Relaxed point defects in In4GeSe4 (Pa-3)

Each is one defect in a periodic cell, named by the atoms that it adds and removes. Nearby atoms may have rearranged, and its site needn't be the most stable one. Unless it was free, the lattice is the bulk crystal's, which may come from another functional.

One interstitial Ni atom (Ge8In32NiSe32, charge +2, atomic moments summing to 1.7 μB), loosely relaxed in r2SCAN:
73
Lattice="12.6857 0 0 0 12.6857 0 0 0 12.6857" pbc="T T T"
Ni 1.339 5.393 0.428
In 11.92 2.683 0.507
In 7.148 9.21 0.507
In 9.098 5.925 0.663
In 9.86 12.176 0.757
Se 9.399 2.13 0.946
Se 9.667 8.5 0.949
Se 7.294 11.766 0.94
Se 11.728 5.294 1.05
Ge 1.289 1.21 1.296
Ge 5.148 7.69 1.328
Se 5.424 3.108 2.14
Se 0.96 9.386 2.167
In 2.847 2.738 2.78
Se 2.092 5.374 2.832
In 5.898 5.624 2.802
In 3.561 9.199 2.807
In 0.502 11.907 2.866
Se 4.214 11.772 3.085
Se 8.545 5.398 3.202
Se 10.555 11.731 3.269
In 9.16 2.793 3.535
In 6.859 11.952 3.518
In 9.871 9.151 3.56
In 12.153 5.595 3.656
Se 11.757 3.056 4.215
Se 7.285 9.435 4.206
Ge 7.63 1.28 5.068
Ge 11.394 7.662 5.128
Se 3.082 2.171 5.382
Se 5.374 5.397 5.353
Se 3.248 8.468 5.378
Se 0.963 11.739 5.43
In 2.831 5.862 5.557
In 3.533 12.202 5.605
In 5.609 2.825 5.841
In 0.746 9.178 5.876
In 7.082 9.872 6.848
In 11.883 3.466 6.852
In 9.139 0.487 7.101
In 9.859 6.841 7.126
Se 11.712 0.917 7.317
Se 9.396 4.207 7.293
Se 7.293 7.291 7.261
Se 9.603 10.535 7.29
Ge 1.231 5.015 7.544
Ge 5.064 11.421 7.627
Se 5.373 3.28 8.493
Se 0.95 9.556 8.536
In 2.774 3.503 9.072
In 0.476 7.028 9.098
In 3.542 9.89 9.146
In 5.823 0.756 9.172
Se 2.123 0.944 9.438
Se 4.232 7.293 9.376
Se 8.461 0.93 9.621
Se 10.562 7.269 9.651
In 6.87 7.104 9.821
In 12.171 0.744 9.88
In 9.153 3.499 9.87
In 9.884 9.872 9.87
Se 11.74 3.271 10.578
Se 7.303 9.598 10.553
Ge 7.616 5.069 11.332
Ge 11.373 11.416 11.406
Se 5.359 0.997 11.742
Se 1.071 7.329 11.722
Se 3.25 10.53 11.748
Se 3.045 4.297 11.753
In 2.813 0.485 11.947
In 3.708 7 11.916
In 5.635 3.539 12.216
In 0.719 9.956 12.268

One interstitial Ni atom (Ge8In32NiSe32, charge +4), loosely relaxed in r2SCAN:
73
Lattice="12.6857 0 0 0 12.6857 0 0 0 12.6857" pbc="T T T"
In 11.912 2.817 0.481
In 7.014 9.197 0.495
In 9.821 12.161 0.638
In 9.418 5.987 0.726
Ni 7.569 4.095 0.918
Se 9.344 2.221 0.994
Se 11.913 5.404 0.969
Se 9.556 8.559 0.952
Se 7.263 11.761 0.988
Ge 1.277 1.259 1.26
Ge 4.929 7.776 1.25
Se 5.617 3.166 2.097
Se 0.871 9.458 2.138
In 5.586 5.764 2.799
In 3.448 9.257 2.828
In 0.482 11.966 2.847
In 2.682 2.799 2.909
Se 8.303 5.086 2.954
Se 2.235 5.415 3.135
Se 4.191 11.816 3.092
Se 10.508 11.844 3.195
In 12.254 5.67 3.567
In 9.858 9.248 3.581
In 6.816 11.932 3.583
In 9.335 2.588 3.673
Se 11.875 3.111 4.184
Se 7.267 9.401 4.205
Ge 7.637 1.227 5.141
Ge 11.393 7.676 5.073
Se 3.181 2.174 5.439
Se 5.454 5.449 5.392
Se 3.248 8.515 5.399
Se 0.939 11.766 5.405
In 3.514 12.196 5.618
In 2.871 5.884 5.682
In 5.705 2.884 5.879
In 0.739 9.198 5.858
In 12.004 3.492 6.847
In 7.059 9.805 6.863
In 9.194 0.412 7.139
In 9.852 6.832 7.072
Se 9.47 4.182 7.201
Se 11.749 0.934 7.284
Se 7.269 7.222 7.335
Se 9.598 10.473 7.271
Ge 1.301 5.054 7.641
Ge 5.047 11.356 7.621
Se 0.914 9.584 8.498
Se 5.439 3.256 8.556
In 5.849 0.691 9.126
In 0.467 7.061 9.14
In 3.505 9.846 9.147
In 2.825 3.519 9.159
Se 2.176 0.933 9.416
Se 4.187 7.25 9.442
Se 8.481 0.896 9.634
Se 10.51 7.241 9.604
In 9.236 3.452 9.746
In 12.22 0.734 9.84
In 6.805 7.053 9.921
In 9.864 9.832 9.86
Se 11.78 3.253 10.543
Se 7.277 9.566 10.552
Ge 7.747 4.934 11.349
Ge 11.393 11.402 11.337
Se 5.398 0.831 11.73
Se 0.887 7.307 11.713
Se 3.233 10.517 11.738
Se 3.09 4.219 11.757
In 2.808 0.456 11.936
In 3.45 6.887 11.945
In 5.511 3.382 12.09
In 0.712 9.88 12.191

One interstitial Ni atom (Ge8In32NiSe32, charge +1, atomic moments summing to 0.9 μB), loosely relaxed in r2SCAN:
73
Lattice="12.6857 0 0 0 12.6857 0 0 0 12.6857" pbc="T T T"
In 11.972 2.771 0.51
Ni 1.413 5.51 0.459
In 7.146 9.202 0.523
In 9.159 5.892 0.668
In 9.874 12.184 0.754
Se 9.444 2.137 0.941
Se 7.304 11.767 0.946
Se 11.778 5.358 1.035
Se 9.659 8.494 0.957
Ge 1.291 1.225 1.29
Ge 5.146 7.67 1.324
Se 5.427 3.099 2.134
Se 0.964 9.378 2.141
In 2.849 2.731 2.793
In 5.895 5.611 2.813
In 3.56 9.174 2.804
In 0.508 11.902 2.832
Se 2.087 5.332 2.871
Se 4.221 11.75 3.09
Se 8.541 5.394 3.205
Se 10.561 11.722 3.266
In 9.153 2.792 3.524
In 6.866 11.95 3.523
In 12.148 5.566 3.637
In 9.884 9.139 3.563
Se 11.736 3.035 4.224
Se 7.298 9.438 4.217
Ge 7.628 1.284 5.069
Ge 11.401 7.633 5.119
Se 3.086 2.135 5.389
Se 5.384 5.382 5.363
Se 3.248 8.438 5.367
Se 0.962 11.727 5.401
In 2.819 5.813 5.496
In 3.531 12.175 5.609
In 0.749 9.165 5.848
In 5.601 2.816 5.851
In 11.891 3.483 6.856
In 7.086 9.887 6.86
In 9.141 0.502 7.102
In 9.845 6.856 7.119
Se 11.712 0.927 7.319
Se 9.398 4.215 7.302
Se 7.281 7.312 7.282
Se 9.604 10.549 7.298
Ge 1.25 5.024 7.526
Ge 5.055 11.413 7.641
Se 5.356 3.282 8.498
Se 0.953 9.585 8.491
In 2.754 3.544 9.127
In 0.487 7.052 9.054
In 5.806 0.763 9.173
In 3.539 9.866 9.154
Se 2.117 0.958 9.435
Se 4.235 7.279 9.426
Se 8.449 0.943 9.617
Se 10.561 7.286 9.629
In 6.874 7.106 9.847
In 12.168 0.75 9.886
In 9.139 3.514 9.885
In 9.887 9.882 9.879
Se 11.729 3.276 10.568
Se 7.307 9.605 10.566
Ge 7.609 5.073 11.366
Ge 11.392 11.413 11.411
Se 1.026 7.31 11.64
Se 5.356 1.007 11.741
Se 3.245 10.538 11.744
Se 2.991 4.267 11.786
In 2.807 0.493 11.94
In 3.639 6.97 11.963
In 5.574 3.571 12.2
In 0.719 9.898 12.226

One interstitial Ni atom (Ge8In32NiSe32, charge +3, atomic moments summing to 1.1 μB), loosely relaxed in r2SCAN:
73
Lattice="12.6857 0 0 0 12.6857 0 0 0 12.6857" pbc="T T T"
Ni 1.33 5.376 0.43
In 11.918 2.682 0.506
In 7.125 9.215 0.487
In 9.098 5.955 0.653
In 9.864 12.203 0.73
Se 9.398 2.148 0.948
Se 9.653 8.528 0.939
Se 7.285 11.78 0.934
Se 11.73 5.294 1.042
Ge 1.291 1.218 1.313
Ge 5.14 7.698 1.336
Se 5.447 3.103 2.166
Se 0.939 9.394 2.186
In 2.864 2.748 2.784
Se 2.115 5.392 2.823
In 5.907 5.634 2.801
In 3.546 9.202 2.807
In 0.491 11.919 2.871
Se 4.204 11.776 3.09
Se 8.554 5.417 3.194
Se 10.534 11.747 3.251
In 9.173 2.813 3.537
In 6.838 11.988 3.53
In 12.161 5.599 3.643
In 9.866 9.165 3.554
Se 11.771 3.061 4.199
Se 7.276 9.463 4.177
Ge 7.647 1.302 5.074
Ge 11.394 7.663 5.105
Se 3.097 2.186 5.383
Se 5.368 5.404 5.357
Se 3.236 8.475 5.379
Se 0.95 11.744 5.432
In 2.819 5.88 5.6
In 3.522 12.21 5.61
In 5.628 2.83 5.862
In 0.735 9.183 5.884
In 11.891 3.458 6.836
In 7.06 9.872 6.828
In 9.142 0.475 7.101
In 9.877 6.825 7.107
Se 7.301 7.282 7.24
Se 11.717 0.912 7.323
Se 9.405 4.198 7.287
Se 9.587 10.519 7.279
Ge 1.23 5.003 7.576
Ge 5.048 11.407 7.625
Se 5.372 3.266 8.517
Se 0.931 9.543 8.543
In 2.773 3.486 9.094
In 0.463 7.015 9.124
In 3.519 9.882 9.136
In 5.833 0.735 9.164
Se 4.22 7.289 9.357
Se 2.141 0.924 9.453
Se 8.464 0.92 9.62
Se 10.541 7.269 9.645
In 6.854 7.086 9.809
In 12.186 0.738 9.883
In 9.168 3.487 9.866
In 9.877 9.872 9.858
Se 7.293 9.588 10.529
Se 11.754 3.263 10.571
Ge 7.632 5.058 11.322
Ge 11.378 11.41 11.399
Se 5.367 0.968 11.749
Se 1.103 7.326 11.747
Se 3.237 10.505 11.743
Se 3.085 4.287 11.767
In 3.738 7.007 11.898
In 2.803 0.454 11.971
In 5.669 3.528 12.246
In 0.701 9.94 12.286

One interstitial Ni atom (Ge16In64NiSe64), relaxed in r2SCAN:
145
Lattice="12.6857 12.6857 0 12.6857 0 -12.6857 0 12.6857 -12.6857" pbc="T T T"
Ge 13.964 13.956 -24.089
In 13.212 11.929 -22.552
In 15.482 15.487 -22.565
In 18.493 18.284 -22.556
Se 10.57 11.722 -22.097
Se 21.134 18.146 -22.072
In 22.574 21.822 -21.831
Se 11.731 15.747 -21.132
Se 19.995 22.098 -21.13
Ge 24.096 20.307 -20.297
Se 13.641 11.731 -19.978
Se 15.748 14.804 -19.978
Se 18.06 18.068 -19.985
Se 15.952 21.152 -19.979
In 16.216 12.165 -19.783
In 15.49 18.51 -19.781
In 13.44 9.157 -19.552
In 18.259 15.494 -19.546
In 11.929 16.209 -18.484
In 19.78 22.572 -18.494
In 9.174 13.236 -18.257
In 22.567 19.572 -18.258
Se 22.114 16.93 -18.055
Se 19.995 19.999 -18.051
Se 9.613 10.585 -18.044
Se 11.738 13.651 -17.987
Ge 17.755 11.415 -17.755
Ge 13.958 17.759 -17.754
Ge 17.744 24.106 -17.757
Se 13.656 9.604 -16.909
Se 18.097 15.973 -16.908
In 13.217 7.092 -16.231
In 16.245 9.866 -16.243
In 5.82 13.442 -16.217
In 18.526 13.451 -16.236
In 15.512 16.256 -16.238
In 13.205 19.786 -16.218
In 16.221 22.579 -16.234
Se 14.843 13.676 -15.993
Se 16.917 19.997 -15.945
Se 21.167 13.645 -15.769
Se 8.457 13.665 -15.75
Se 10.564 19.986 -15.758
Se 10.576 7.35 -15.74
In 9.856 9.919 -15.475
In 21.835 16.227 -15.476
In 9.102 16.264 -15.533
In 19.558 19.787 -15.484
In 12.221 13.546 -15.376
Se 11.678 16.093 -14.862
Se 11.736 3.269 -14.797
Se 7.301 9.625 -14.787
Se 19.986 9.616 -14.8
Ge 11.493 11.349 -13.956
Ge 7.609 17.76 -13.953
Ge 20.311 17.754 -13.951
Se 13.672 7.24 -13.664
Se 16.019 10.534 -13.655
Se 18.129 13.652 -13.661
Se 15.778 4.197 -13.644
Se 3.263 10.564 -13.646
Se 5.388 13.625 -13.64
Se 15.762 16.916 -13.648
Se 13.639 19.987 -13.643
In 16.244 6.836 -13.45
In 15.562 13.176 -13.502
In 2.812 13.208 -13.436
In 16.213 19.557 -13.438
In 13.521 9.806 -13.197
In 5.607 16.197 -13.198
In 18.271 16.226 -13.217
In 13.438 22.559 -13.206
Ni 12.255 12.966 -12.543
In 11.934 2.806 -12.156
In 19.791 9.144 -12.16
In 11.71 15.447 -12.24
In 7.117 9.148 -12.139
In 9.155 5.821 -11.92
In 22.568 12.158 -11.926
In 9.152 18.498 -11.918
In 9.902 12.308 -11.767
Se 11.722 5.375 -11.705
Se 9.623 8.459 -11.709
Se 7.353 11.719 -11.719
Se 19.999 11.713 -11.714
Se 22.108 14.8 -11.722
Se 9.156 14.919 -11.676
Se 11.722 18.007 -11.714
Se 9.624 21.141 -11.73
Ge 14.025 13.913 -11.461
Ge 5.068 7.623 -11.412
Ge 17.752 7.621 -11.413
Se 13.639 9.327 -10.564
Se 18.012 15.748 -10.575
Se 5.381 15.767 -10.553
Se 13.646 22.102 -10.565
In 13.112 11.855 -9.965
In 5.803 5.579 -9.883
In 3.547 9.15 -9.887
In 16.228 9.139 -9.879
In 15.439 15.505 -9.877
Se 14.798 5.385 -9.607
Se 4.226 11.734 -9.614
Se 16.922 11.722 -9.622
Se 14.774 18.069 -9.613
Se 8.44 5.368 -9.42
Se 10.512 11.713 -9.247
In 9.149 2.79 -9.135
In 12.16 5.578 -9.134
In 9.853 9.125 -9.113
In 6.87 11.934 -9.15
In 19.556 11.922 -9.143
In 9.08 15.556 -9.091
In 12.13 18.262 -9.143
Se 7.263 9.408 -8.46
Se 11.689 15.753 -8.462
Ge 7.624 1.269 -7.612
Ge 11.409 7.613 -7.611
Ge 7.606 13.962 -7.6
Se 13.647 11.716 -7.371
Se 5.373 5.377 -7.313
Se 3.263 8.452 -7.305
Se 15.744 14.795 -7.321
In 2.804 5.813 -7.096
In 16.205 12.145 -7.117
In 5.582 2.803 -6.88
In 13.434 9.162 -6.875
In 7.094 9.874 -5.816
In 11.929 16.204 -5.821
In 9.875 6.868 -5.586
In 9.167 13.201 -5.596
Se 9.4 4.226 -5.432
Se 7.304 7.304 -5.374
Se 9.607 10.56 -5.383
Se 11.74 13.633 -5.39
Ge 1.269 5.055 -5.074
Se 5.375 3.264 -4.24
Se 13.639 9.615 -4.228
In 2.796 3.538 -3.542
Se 4.229 7.281 -3.282
Se 14.804 13.639 -3.266
In 6.867 7.104 -2.803
In 9.885 9.886 -2.797
In 12.161 13.441 -2.813
Ge 11.411 11.412 -1.276
